Relaxed structures: Fm-3m PbS(100) on P4/nmm SrHCl(001)

1 cell of PbS(100) on 1 of SrHCl(001), with [01-1] along [100]; the film is strained by −2.8% and −2.8% in the plane and +1.0% along its normal. The learned potential PET-MAD placed the film on the substrate, for up to three pairs of terminations. DFT then relaxed up to 6 Å on each side of the interface, with the rest of the substrate held and the rest of the film rigid, and the same atoms of each slab alone.

The interface (6 Cl, 6 H, 8 Pb, 8 S and 6 Sr atoms), relaxed in r2SCAN+rVV10:
34
Lattice="4.0846 0 0 0 4.0846 0 0 0 56" pbc="T T F"
Cl 2.045 0.005 6.755
Sr 0.003 2.046 7.869
H 0.001 0.001 9.273
H 2.04 2.044 9.272
Sr 2.041 0.002 10.668
Cl 0 2.042 11.72
Cl 2.042 0 13.776
Sr 0 2.042 14.811
H 0 0 16.219
H 2.042 2.042 16.219
Sr 2.042 0 17.628
Cl 0 2.042 18.662
Cl 2.042 0 20.718
Sr 0.001 2.043 21.746
H 0.001 0.001 23.145
H 2.043 2.044 23.145
Sr 2.043 0.002 24.554
Cl 0.001 2.044 25.465
S 2.045 0.004 28.142
Pb 0.001 2.048 28.408
Pb 2.045 0.009 31.234
S 0.003 2.051 31.313
S 2.045 0.01 34.249
Pb 0.003 2.053 34.249
Pb 2.045 0.01 37.251
S 0.003 2.053 37.251
S 2.045 0.01 40.252
Pb 0.003 2.053 40.252
Pb 2.045 0.01 43.253
S 0.003 2.053 43.253
S 2.05 0.01 46.435
Pb 0.006 2.052 46.36
S 0.005 2.054 49.157
Pb 2.047 0.007 49.254

The strained slab of Fm-3m PbS(100) alone (8 Pb and 8 S atoms), relaxed in r2SCAN+rVV10:
16
Lattice="4.0846 0 0 0 4.0846 0 0 0 34.56" pbc="T T F"
Pb 0.007 2.058 6.801
S 2.049 0.018 6.913
S 0.006 2.056 9.604
Pb 2.048 0.014 9.699
S 2.046 0.014 12.778
Pb 0.004 2.056 12.778
Pb 2.046 0.014 15.779
S 0.004 2.056 15.779
S 2.046 0.014 18.78
Pb 0.004 2.056 18.78
Pb 2.046 0.014 21.782
S 0.004 2.056 21.782
Pb 0.007 2.056 24.888
S 2.051 0.013 24.963
S 0.006 2.058 27.685
Pb 2.048 0.01 27.782
